Relaxed surfaces of NaSe2Nb2Ta7W4 (P4/mmm)

Miller indices refer to the conventional cell with roughly a = 3.3 Å, c = 26.0 Å. A slab's termination, or an adsorbate's site, needn't be the most stable one. Unless it was free, the lattice is the bulk crystal's, which may come from another functional.

A (001) slab (2 Na, 4 Nb, 4 Se, 14 Ta and 8 W atoms), relaxed in r2SCAN:
32
Lattice="4.6548 0 0 0 4.6548 0 0 0 41.0193" pbc="T T F"
Na 0 0 7.593
Se 2.327 0 9.54
Se 0 2.327 9.54
Nb 0 0 10.887
Nb 2.327 2.327 10.86
Ta 2.327 0 12.542
Ta 0 2.327 12.542
Ta 0 0 14.178
Ta 2.327 2.327 14.177
W 2.327 0 15.742
W 0 2.327 15.742
Ta 2.327 2.327 17.349
Ta 0 0 17.35
W 2.327 0 18.923
W 0 2.327 18.923
Ta 0 0 20.51
Ta 2.327 2.327 20.509
W 2.327 0 22.096
W 0 2.327 22.096
Ta 0 0 23.67
Ta 2.327 2.327 23.669
W 2.327 0 25.278
W 0 2.327 25.278
Ta 0 0 26.843
Ta 2.327 2.327 26.842
Ta 2.327 0 28.477
Ta 0 2.327 28.477
Nb 2.327 2.327 30.133
Nb 0 0 30.16
Se 2.327 0 31.479
Se 0 2.327 31.479
Na 2.327 2.327 33.426

A (110) slab (5 Na, 10 Nb, 10 Se, 35 Ta and 20 W atoms), relaxed in r2SCAN:
80
Lattice="4.6548 0 0 0 26.1193 0 0 0 24.2097" pbc="T T F"
Na 2.327 0 6.744
Se 0 2.632 6.89
Se 0 23.487 6.89
Ta 0 5.322 7.444
Ta 0 20.797 7.444
Nb 2.327 3.721 7.533
Nb 2.327 22.399 7.533
Ta 2.327 6.841 7.605
W 0 8.397 7.611
Ta 2.327 9.948 7.609
W 0 11.486 7.617
Ta 2.327 13.06 7.604
W 0 14.633 7.617
Ta 2.327 16.171 7.609
W 0 17.722 7.611
Ta 2.327 19.278 7.605
Na 0 0 9.455
Se 2.327 1.994 9.61
Nb 0 3.381 9.633
Nb 0 22.739 9.633
Se 2.327 24.125 9.61
Ta 2.327 5.082 9.8
Ta 0 6.73 9.841
W 2.327 8.289 9.843
W 2.327 11.478 9.834
Ta 0 13.06 9.847
W 2.327 14.641 9.834
W 2.327 17.83 9.843
Ta 0 19.389 9.841
Ta 2.327 21.037 9.8
Ta 0 9.899 9.855
Ta 0 16.221 9.855
Na 2.327 0 12.105
Se 0 2.098 12.105
Nb 2.327 3.334 12.105
Ta 0 4.99 12.105
Ta 2.327 6.653 12.105
W 0 8.255 12.105
Ta 2.327 9.875 12.105
W 0 11.471 12.105
Ta 2.327 13.06 12.105
W 0 14.648 12.105
Ta 2.327 16.245 12.105
W 0 17.864 12.105
Ta 2.327 19.466 12.105
Ta 0 21.129 12.105
Nb 2.327 22.785 12.105
Se 0 24.022 12.105
Ta 2.327 5.082 14.409
Ta 0 6.73 14.369
W 2.327 8.289 14.367
Ta 0 9.899 14.355
W 2.327 11.478 14.376
Ta 0 13.06 14.363
W 2.327 14.641 14.376
Ta 0 16.221 14.355
W 2.327 17.83 14.367
Ta 0 19.389 14.369
Ta 2.327 21.037 14.409
Se 2.327 1.994 14.6
Nb 0 3.381 14.577
Nb 0 22.739 14.577
Se 2.327 24.125 14.6
Na 0 0 14.754
Ta 2.327 6.841 16.605
W 0 8.397 16.599
Ta 2.327 9.948 16.601
W 0 11.486 16.592
Ta 2.327 13.06 16.605
W 0 14.633 16.592
Ta 2.327 16.171 16.601
W 0 17.722 16.599
Ta 2.327 19.278 16.605
Nb 2.327 3.721 16.677
Nb 2.327 22.399 16.677
Ta 0 5.322 16.766
Ta 0 20.797 16.766
Se 0 2.632 17.32
Se 0 23.487 17.32
Na 2.327 0 17.465

A (112) slab (5 Na, 10 Nb, 10 Se, 35 Ta and 20 W atoms), relaxed in r2SCAN with the first 34 atoms held:
80
Lattice="4.6548 0 0 0 26.5308 0 0 0 27.918" pbc="T T F"
Ta 0 12.04 11.668
Na 2.327 25.306 11.668
W 2.327 13.599 11.946
Se 0 0.823 12.033
Ta 0 15.149 12.222
Nb 2.327 2.16 12.271
W 2.327 16.729 12.503
Ta 0 3.792 12.562
Ta 2.327 5.403 12.849
Ta 0 18.269 12.778
W 0 6.943 13.123
Ta 2.327 19.881 13.065
Ta 2.327 8.523 13.405
Nb 0 21.513 13.356
Se 2.327 22.85 13.594
W 0 10.073 13.681
Ta 2.327 11.632 13.959
Na 0 24.897 13.959
W 0 13.191 14.237
Se 2.327 0.415 14.324
Ta 2.327 14.741 14.513
Nb 0 1.751 14.562
W 0 16.321 14.795
Ta 2.327 3.383 14.853
Ta 0 4.995 15.14
Ta 2.327 17.861 15.069
W 2.327 6.535 15.415
Ta 0 19.472 15.356
Nb 2.327 21.104 15.647
Ta 0 8.115 15.696
Se 0 22.441 15.885
W 2.327 9.665 15.972
Ta 0 11.224 16.25
Na 2.327 24.489 16.25
Se 0 2.498 6.982
Nb 2.327 3.334 7.827
Ta 0 4.943 8.027
Na 0 26.375 8.252
Ta 2.327 6.383 8.426
W 0 7.903 8.701
Ta 2.327 9.407 8.962
W 0 10.904 9.217
Ta 2.327 12.453 9.479
Se 2.327 1.241 9.584
W 0 13.99 9.751
Nb 0 2.635 9.909
Ta 2.327 15.512 10.019
Ta 2.327 4.278 10.29
W 0 17.041 10.289
Ta 0 5.874 10.632
Ta 2.327 18.572 10.564
Ta 0 20.089 10.701
Se 0 22.815 10.741
W 2.327 7.396 10.893
Nb 2.327 21.648 11.11
Ta 0 8.961 11.183
W 2.327 10.504 11.428
W 2.327 12.76 16.49
Ta 0 14.303 16.735
Nb 2.327 1.616 16.808
W 2.327 15.868 17.025
Se 0 0.449 17.177
Ta 0 3.175 17.217
Ta 0 17.391 17.286
Ta 2.327 4.692 17.354
W 0 6.223 17.629
Ta 2.327 18.986 17.628
Ta 2.327 7.752 17.899
Nb 0 20.629 18.009
W 0 9.274 18.167
Se 2.327 22.023 18.334
Ta 2.327 10.811 18.439
W 0 12.36 18.701
Ta 2.327 13.857 18.956
W 0 15.361 19.217
Ta 2.327 16.881 19.492
Na 0 23.42 19.666
Ta 0 18.321 19.891
Nb 2.327 19.93 20.091
Se 0 20.766 20.936

A (111) slab (5 Na, 10 Nb, 10 Se, 35 Ta and 20 W atoms), relaxed in r2SCAN with the first 30 atoms held:
80
Lattice="4.6548 0 0 2.3274 26.2228 0 0 0 26.3065" pbc="T T F"
W 4.655 14.379 11.068
Ta 2.327 15.947 11.208
W 4.655 17.546 11.35
Ta 2.327 19.103 11.489
Ta 4.655 20.734 11.634
Nb 2.327 22.385 11.781
Se 4.655 23.738 11.902
Na 2.327 25.81 12.086
Se 2.327 1.659 12.271
Nb 4.655 3.011 12.392
Ta 2.327 4.663 12.539
Ta 4.655 6.293 12.684
W 2.327 7.851 12.823
Ta 4.655 9.45 12.965
W 2.327 11.018 13.105
Ta 4.655 12.595 13.246
W 2.327 14.172 13.386
Ta 4.655 15.74 13.526
W 2.327 17.339 13.668
Ta 4.655 18.897 13.807
Ta 2.327 20.527 13.952
Nb 4.655 22.179 14.1
Se 2.327 23.531 14.22
Na 4.655 25.603 14.405
Se 4.655 1.452 14.589
Nb 2.327 2.805 14.71
Ta 4.655 4.456 14.857
Ta 2.327 6.087 15.002
W 4.655 7.644 15.141
Ta 2.327 9.243 15.284
Na 4.655 0.88 6.777
Se 2.327 2.774 7.09
Ta 2.327 5.368 7.944
Nb 4.655 3.782 7.96
Ta 4.655 6.852 8.216
W 2.327 8.401 8.345
Ta 4.655 9.935 8.476
W 2.327 11.452 8.614
Ta 4.655 13.013 8.727
W 2.327 14.569 8.862
Ta 4.655 16.111 8.98
W 2.327 17.656 9.114
Se 2.327 23.44 9.06
Ta 4.655 19.204 9.255
Ta 2.327 20.723 9.257
Nb 4.655 22.305 9.527
Na 4.655 25.768 9.511
Se 4.655 1.656 9.715
Nb 2.327 3.194 9.909
Ta 4.655 4.934 10.283
Ta 2.327 6.558 10.439
W 4.655 8.099 10.569
Ta 2.327 9.687 10.719
W 4.655 11.249 10.833
Ta 2.327 12.814 10.979
W 4.655 10.804 15.391
Ta 2.327 12.373 15.503
W 4.655 13.938 15.654
Ta 2.327 15.499 15.772
W 4.655 17.088 15.929
Ta 2.327 18.63 16.06
Ta 4.655 20.259 16.266
Nb 2.327 21.94 16.504
Se 4.655 23.284 16.689
Nb 4.655 2.845 16.949
Ta 2.327 4.448 17.23
Ta 4.655 5.979 17.231
Se 2.327 1.743 17.432
W 2.327 7.523 17.372
Ta 4.655 9.074 17.499
W 2.327 10.622 17.617
Ta 4.655 12.17 17.746
Na 2.327 25.242 17.845
W 2.327 13.725 17.872
Ta 4.655 15.248 18.017
W 2.327 16.772 18.151
Ta 4.655 18.315 18.295
Ta 2.327 19.796 18.574
Nb 4.655 21.413 18.652
Se 2.327 22.346 19.368

A (113) slab (5 Na, 10 Nb, 10 Se, 35 Ta and 20 W atoms), relaxed in r2SCAN with the first 45 atoms held:
80
Lattice="4.6548 0 0 2.3274 27.0364 0 0 0 29.5648" pbc="T T F"
Ta 4.655 8.364 11.719
Se 4.655 0.206 11.947
Ta 2.327 18.128 11.919
W 2.327 9.885 12.125
Nb 2.327 1.518 12.298
Ta 4.655 19.709 12.342
Ta 4.655 11.414 12.534
Ta 4.655 3.12 12.726
Nb 2.327 21.311 12.77
W 2.327 12.944 12.943
Ta 2.327 4.701 13.149
Se 4.655 22.623 13.121
Ta 4.655 14.465 13.349
W 4.655 6.212 13.552
Na 2.327 24.632 13.658
W 2.327 16.016 13.764
Ta 2.327 7.763 13.967
Ta 4.655 17.527 14.168
Se 4.655 26.642 14.195
W 4.655 9.284 14.373
Nb 4.655 0.917 14.546
Ta 2.327 19.108 14.591
Ta 2.327 10.813 14.782
Ta 2.327 2.519 14.974
Nb 4.655 20.71 15.019
W 4.655 12.343 15.191
Ta 4.655 4.1 15.397
Se 2.327 22.021 15.369
Ta 2.327 13.864 15.598
W 2.327 5.611 15.801
Na 4.655 24.031 15.907
W 4.655 15.415 16.012
Ta 4.655 7.162 16.215
Ta 2.327 16.925 16.416
Se 2.327 26.041 16.444
W 2.327 8.683 16.622
Nb 2.327 0.316 16.795
Ta 4.655 18.507 16.839
Ta 4.655 10.212 17.031
Ta 4.655 1.918 17.223
Nb 2.327 20.109 17.267
W 2.327 11.742 17.44
Ta 2.327 3.499 17.645
Se 4.655 21.42 17.618
Ta 4.655 13.263 17.846
Se 4.655 2.317 7.035
Nb 2.327 3.074 7.956
Na 2.327 26.619 8.002
Ta 4.655 4.654 8.288
Ta 2.327 6.048 8.807
W 4.655 7.538 9.183
Se 2.327 0.863 9.541
Ta 2.327 9.033 9.578
Nb 4.655 2.192 9.989
W 4.655 10.505 9.98
Ta 2.327 12.028 10.39
Ta 2.327 3.792 10.495
W 4.655 13.542 10.8
Ta 4.655 5.354 10.969
Na 4.655 25.121 11.052
Ta 2.327 15.057 11.198
W 2.327 6.845 11.347
W 4.655 16.581 11.601
W 4.655 5.046 17.96
W 2.327 14.777 18.22
Ta 2.327 6.57 18.367
Na 2.327 23.321 18.531
Ta 4.655 16.268 18.599
W 4.655 8.087 18.765
Ta 2.327 17.833 19.106
Ta 2.327 9.596 19.176
W 4.655 11.115 19.583
Nb 4.655 19.432 19.572
Ta 2.327 12.59 19.985
Se 2.327 20.61 20.009
W 4.655 14.078 20.382
Ta 2.327 15.559 20.767
Ta 4.655 16.947 21.292
Nb 2.327 18.529 21.683
Se 4.655 19.229 22.564

A (101) slab (4 Na, 8 Nb, 8 Se, 28 Ta and 16 W atoms), relaxed in r2SCAN with the first 24 atoms held:
64
Lattice="3.2915 0 0 0 26.3258 0 0 0 27.7646" pbc="T T F"
Ta 0 6.269 11.557
Ta 1.646 20.653 11.711
Ta 0 9.413 11.954
Se 1.646 23.645 12.088
Ta 0 12.546 12.348
Se 1.646 1.447 12.609
Ta 0 15.678 12.743
Ta 1.646 4.439 12.986
Ta 0 18.823 13.139
W 1.646 7.614 13.386
Nb 0 22.092 13.551
W 1.646 10.769 13.783
Na 0 25.503 13.981
W 1.646 13.911 14.179
Nb 0 2.588 14.411
W 1.646 17.065 14.577
Ta 0 5.857 14.823
Ta 1.646 20.241 14.977
Ta 0 9.001 15.219
Se 1.646 23.233 15.354
Ta 0 12.134 15.614
Se 1.646 1.035 15.874
Ta 0 15.267 16.009
Ta 1.646 4.027 16.251
Na 0 26.144 7.58
Nb 0 3.978 7.859
W 1.646 15.048 7.897
W 1.646 17.601 8.164
Ta 0 6.675 8.37
Se 1.646 23.783 8.436
Ta 1.646 20.949 8.606
Ta 0 9.797 8.936
Se 1.646 2.099 8.998
Ta 0 13.069 9.088
Ta 0 16.101 9.684
Ta 1.646 4.888 9.753
Ta 0 19.202 9.884
W 1.646 8.022 10.116
Nb 0 22.524 10.054
W 1.646 11.216 10.464
Na 0 25.855 10.705
W 1.646 14.303 10.94
Nb 0 2.94 11.054
W 1.646 17.525 11.374
Ta 0 18.381 16.358
W 1.646 7.163 16.588
Nb 0 21.73 16.877
W 1.646 10.381 17.02
W 1.646 13.461 17.497
W 1.646 16.639 17.834
Nb 0 2.146 17.853
Ta 0 5.495 18.069
Ta 1.646 19.748 18.177
Ta 0 8.591 18.281
Na 0 25.014 18.846
Ta 0 11.615 18.878
Ta 0 14.871 19.03
Se 1.646 22.463 18.957
Ta 1.646 3.735 19.325
Se 1.646 1.055 19.581
Ta 0 17.944 19.593
W 1.646 7.1 19.795
W 1.646 9.65 20.069
Nb 0 20.598 20.082

A (211) slab (7 Na, 14 Nb, 14 Se, 49 Ta and 28 W atoms), relaxed in r2SCAN with the first 44 atoms held:
112
Lattice="7.3599 0 0 -2.944 26.1607 0 0 0 25.6119" pbc="T T F"
Se 3.68 2.284 10.814
Ta -1.472 13.287 10.931
Se 0.736 24.291 11.048
Ta 5.888 10.135 11.108
Ta 0.736 21.28 11.217
Ta 5.888 6.971 11.287
W 0.736 18.084 11.398
Nb 5.888 3.681 11.472
W 0.736 14.91 11.576
Na 5.888 0.248 11.666
W 0.736 11.748 11.755
W 0.736 8.574 11.934
Nb 2.944 22.977 11.859
Ta 2.944 19.687 12.044
Ta 0.736 5.378 12.114
Ta 2.944 16.523 12.223
Se 0.736 2.367 12.283
Ta 2.944 13.37 12.4
Se -2.208 24.374 12.517
Ta 2.944 10.218 12.578
Ta -2.208 21.363 12.687
Ta 2.944 7.054 12.756
Nb 2.944 3.764 12.942
W 5.152 18.167 12.867
W 5.152 14.993 13.046
Na 2.944 0.331 13.135
W 5.152 11.831 13.224
Nb 0 23.059 13.329
W 5.152 8.656 13.403
Ta 0 19.77 13.514
Ta 5.152 5.46 13.583
Ta 0 16.606 13.692
Se 5.152 2.45 13.753
Ta 0 13.453 13.87
Ta 0 10.301 14.048
Se 2.208 24.457 13.987
Ta 0 7.136 14.226
Ta 2.208 21.446 14.157
W 2.208 18.25 14.337
Nb 0 3.847 14.411
W 2.208 15.076 14.516
Na 0 0.414 14.605
W 2.208 11.913 14.694
Nb 4.416 23.142 14.798
Nb 4.349 22.176 7.595
Se -0.659 23.558 7.712
Ta 4.432 19.311 7.857
Ta 4.501 16.256 8.081
Ta 4.487 13.127 8.244
Na 4.999 0.164 8.287
Ta -0.77 20.897 8.267
Ta 4.489 9.99 8.414
W -0.794 17.831 8.548
Ta 4.427 6.898 8.558
Nb 4.294 3.97 8.714
W -0.796 14.73 8.714
W -0.8 11.588 8.876
Se 6.688 2.62 8.951
W -0.801 8.468 9.048
Nb 1.445 22.579 8.956
Ta 6.578 5.365 9.127
Ta 1.415 19.443 9.123
Ta 1.391 16.321 9.332
Se 3.659 24.037 9.407
Na 1.453 0.231 9.517
Ta 1.396 13.196 9.501
Ta 1.386 10.07 9.675
Ta 1.404 6.939 9.815
Ta 3.683 21.1 9.811
Nb 1.482 3.799 10.029
W 3.67 17.972 9.973
W 3.674 14.819 10.136
W 3.674 11.661 10.304
Nb -1.459 22.93 10.325
W 3.666 8.507 10.488
Ta -1.472 19.574 10.622
Ta 3.672 5.387 10.715
Ta -1.473 16.428 10.817
W 2.198 8.765 14.862
Ta 4.423 19.808 14.892
Ta 2.213 5.595 15.066
Ta 4.441 16.67 15.055
Se 2.191 2.555 15.345
Ta 4.435 13.542 15.303
Ta 4.439 10.42 15.392
Ta 4.43 7.307 15.565
Ta -0.793 21.334 15.706
Se -0.718 24.209 15.743
W -0.706 18.299 15.852
Nb 4.387 4.014 15.999
W -0.682 15.162 15.994
W -0.683 12.007 16.171
Nb 1.505 22.911 16.199
Na 4.364 0.261 16.444
W -0.736 8.889 16.394
Ta 1.584 19.849 16.401
Ta 1.558 16.765 16.535
Ta 6.538 5.858 16.6
Ta 1.536 13.621 16.735
Ta 1.536 10.476 16.894
Ta 3.798 21.454 16.915
Se 6.636 3.074 16.958
W 3.986 18.308 16.984
Ta 1.586 7.41 17.109
W 3.687 15.328 17.147
Nb 1.5 4.388 17.285
W 3.663 11.979 17.339
Se 3.536 24.111 17.354
W 4.009 9.049 17.514
Na 0.663 0.441 17.911
Ta 3.938 6.138 17.878
Se 3.565 3.705 18.631

A (210) slab (7 Na, 14 Nb, 14 Se, 49 Ta and 28 W atoms), relaxed in r2SCAN with the first 48 atoms held:
112
Lattice="7.3599 0 0 0 26.1193 0 0 0 24.4679" pbc="T T F"
Na 1.472 0 10.394
Nb 1.472 3.438 10.394
Ta 1.472 6.733 10.394
Ta 1.472 9.902 10.394
Ta 1.472 13.06 10.394
Ta 1.472 16.217 10.394
Ta 1.472 19.386 10.394
Nb 1.472 22.681 10.394
Se 3.68 2.08 11.13
Ta 3.68 5.096 11.13
W 3.68 8.297 11.13
W 3.68 11.476 11.13
W 3.68 14.643 11.13
W 3.68 17.822 11.13
Ta 3.68 21.023 11.13
Se 3.68 24.039 11.13
Na 5.888 0 11.866
Nb 5.888 3.438 11.866
Ta 5.888 6.733 11.866
Ta 5.888 9.902 11.866
Ta 5.888 13.06 11.866
Ta 5.888 16.217 11.866
Ta 5.888 19.386 11.866
Nb 5.888 22.681 11.866
Se 0.736 2.08 12.602
Ta 0.736 5.096 12.602
W 0.736 8.297 12.602
W 0.736 11.476 12.602
W 0.736 14.643 12.602
W 0.736 17.822 12.602
Ta 0.736 21.023 12.602
Se 0.736 24.039 12.602
Na 2.944 0 13.338
Nb 2.944 3.438 13.338
Ta 2.944 6.733 13.338
Ta 2.944 9.902 13.338
Ta 2.944 13.06 13.338
Ta 2.944 16.217 13.338
Ta 2.944 19.386 13.338
Nb 2.944 22.681 13.338
Se 5.152 2.08 14.074
Ta 5.152 5.096 14.074
W 5.152 8.297 14.074
W 5.152 11.476 14.074
W 5.152 14.643 14.074
W 5.152 17.822 14.074
Ta 5.152 21.023 14.074
Se 5.152 24.039 14.074
Na 0.784 0 7.173
Nb 7.245 3.968 7.567
Ta 0.006 6.849 7.65
Ta 0.006 19.27 7.65
Nb 7.245 22.151 7.567
Ta 0.073 9.924 7.695
Ta 0.07 13.06 7.697
Ta 0.073 16.195 7.695
Se 2.263 2.555 7.791
Se 2.263 23.564 7.791
Ta 2.159 5.287 8.138
Ta 2.159 20.832 8.138
W 2.148 8.37 8.242
W 2.145 11.489 8.248
W 2.145 14.63 8.248
W 2.148 17.75 8.242
Na 4.433 0 8.606
Nb 4.391 3.678 8.939
Ta 4.354 6.801 8.922
Ta 4.354 19.318 8.922
Nb 4.391 22.442 8.939
Ta 4.336 9.931 8.959
Ta 4.342 13.06 8.963
Ta 4.336 16.188 8.959
Se 6.607 2.209 9.469
Se 6.607 23.91 9.469
Ta 6.616 5.187 9.713
W 6.611 8.316 9.687
W 6.619 11.477 9.678
W 6.619 14.643 9.678
W 6.611 17.803 9.687
Ta 6.616 20.932 9.713
Ta 0.008 6.773 14.721
Ta 0.026 9.919 14.697
Ta 0.026 16.201 14.697
Ta 0.008 19.346 14.721
Ta 0.022 13.06 14.777
Nb 0.01 3.421 14.97
Nb 0.01 22.698 14.97
Ta 2.16 5.276 15.62
W 2.234 8.333 15.584
W 2.259 11.483 15.553
W 2.259 14.636 15.553
W 2.234 17.787 15.584
Ta 2.16 20.843 15.62
Se 2.269 2.44 15.839
Se 2.269 23.679 15.839
Nb 4.483 3.729 16.21
Ta 4.524 6.817 16.221
Ta 4.491 9.906 16.181
Ta 4.485 13.06 16.207
Ta 4.491 16.213 16.181
Ta 4.524 19.302 16.221
Nb 4.483 22.39 16.21
Na 4.913 0 16.411
W 6.925 8.406 16.715
W 6.618 11.368 16.715
W 6.618 14.752 16.715
W 6.925 17.714 16.715
Ta 6.742 5.253 16.849
Ta 6.742 20.867 16.849
Na 0.865 0 17.154
Se 6.505 2.653 17.494
Se 6.505 23.466 17.494

A (102) slab (4 Na, 8 Nb, 8 Se, 28 Ta and 16 W atoms), relaxed in r2SCAN with the first 36 atoms held:
64
Lattice="3.2915 0 0 0 26.9361 0 0 0 30.3685" pbc="T T F"
W 1.646 13.797 11.784
Se 1.646 0.811 11.906
Ta 0 8.797 12.221
Nb 0 21.993 12.153
Ta 1.646 3.735 12.643
W 1.646 16.88 12.561
Ta 0 11.859 12.993
Na 0 25.327 12.993
Ta 1.646 19.984 13.344
W 1.646 6.839 13.425
Nb 0 1.725 13.833
Ta 0 14.921 13.765
Se 1.646 22.908 14.081
W 1.646 9.921 14.202
Ta 0 17.994 14.539
Ta 0 4.92 14.639
W 1.646 12.993 14.976
Se 1.646 0.006 15.097
Nb 0 21.189 15.345
Ta 0 7.993 15.413
Ta 1.646 2.93 15.834
W 1.646 16.075 15.753
Ta 0 11.055 16.185
Na 0 24.523 16.185
Ta 1.646 19.179 16.535
W 1.646 6.034 16.617
Nb 0 0.921 17.025
Ta 0 14.117 16.956
Se 1.646 22.104 17.272
W 1.646 9.117 17.394
Ta 0 17.19 17.731
Ta 0 4.116 17.83
W 1.646 12.188 18.168
Se 1.646 26.138 18.289
Nb 0 20.385 18.536
Ta 0 7.189 18.605
Nb 0 4.013 7.529
Ta 0 6.597 8.279
Se 1.646 2.034 8.454
Ta 0 9.422 9.2
Ta 1.646 4.624 9.513
Na 0 25.776 9.826
Ta 0 12.582 10.019
W 1.646 7.622 10.248
Nb 0 2.502 10.562
Se 1.646 23.447 10.692
Ta 0 15.69 10.808
W 1.646 10.709 10.985
Ta 0 5.737 11.508
Ta 0 18.795 11.564
Ta 1.646 2.125 18.803
W 1.646 15.192 18.888
Ta 0 10.266 19.231
Na 0 23.806 19.416
W 1.646 5.317 19.54
Ta 1.646 18.345 19.76
Ta 0 13.238 20.192
W 1.646 8.622 20.561
Se 1.646 21.027 20.701
Ta 0 16.3 20.758
W 1.646 11.035 21.178
Nb 0 19.195 21.836
W 1.646 14.566 21.947
Ta 1.646 17.145 22.787

A (103) slab (4 Na, 8 Nb, 8 Se, 28 Ta and 16 W atoms), relaxed in r2SCAN with the first 23 atoms held:
64
Lattice="3.2915 0 0 0 27.9235 0 0 0 26.8032" pbc="T T F"
Nb 0 22.38 11.176
Se 1.646 0.2 11.588
Ta 0 5.134 11.694
W 1.646 10.153 11.832
Ta 0 15.169 11.969
Ta 1.646 20.247 12.129
Na 0 25.596 12.392
Ta 1.646 3.021 12.654
Ta 0 8.098 12.815
W 1.646 13.115 12.952
Ta 0 18.134 13.09
Se 1.646 23.068 13.196
Nb 0 0.888 13.608
W 1.646 6.015 13.786
Ta 0 11.052 13.931
W 1.646 16.089 14.076
Nb 0 21.216 14.255
Se 1.646 26.959 14.667
Ta 0 3.97 14.773
W 1.646 8.989 14.911
Ta 0 14.005 15.048
Ta 1.646 19.083 15.208
Na 0 24.432 15.471
Nb 0 3.707 7.581
W 1.646 8.502 7.883
Ta 0 13.184 8.001
W 1.646 18.286 8.217
Se 1.646 1.713 8.325
Ta 0 6.457 8.568
Nb 0 23.254 8.726
W 1.646 11.226 8.776
Ta 0 16.282 8.91
Na 0 27.101 8.878
Ta 1.646 21.102 8.961
Ta 1.646 4.295 9.561
Ta 0 9.244 9.821
W 1.646 14.195 9.843
Se 1.646 24.939 9.893
Ta 0 19.181 10.106
Nb 0 2.045 10.498
W 1.646 7.173 10.701
Ta 0 12.191 10.903
W 1.646 17.18 11.023
Ta 1.646 1.833 15.729
Ta 0 6.952 15.839
W 1.646 11.972 16.019
Ta 0 16.978 16.134
Se 1.646 21.856 16.327
W 1.646 4.89 16.864
Ta 0 9.915 16.945
Nb 0 27.573 16.908
W 1.646 14.93 17.152
Nb 0 20.031 17.431
Ta 0 2.821 17.801
W 1.646 7.877 17.949
Ta 0 12.796 18.111
Se 1.646 25.91 18.136
Ta 1.646 17.891 18.29
Ta 1.646 0.771 18.678
Ta 0 5.923 18.702
W 1.646 10.789 18.82
Na 0 23.094 18.778
Ta 0 15.773 19.005
Se 1.646 20.316 19.459
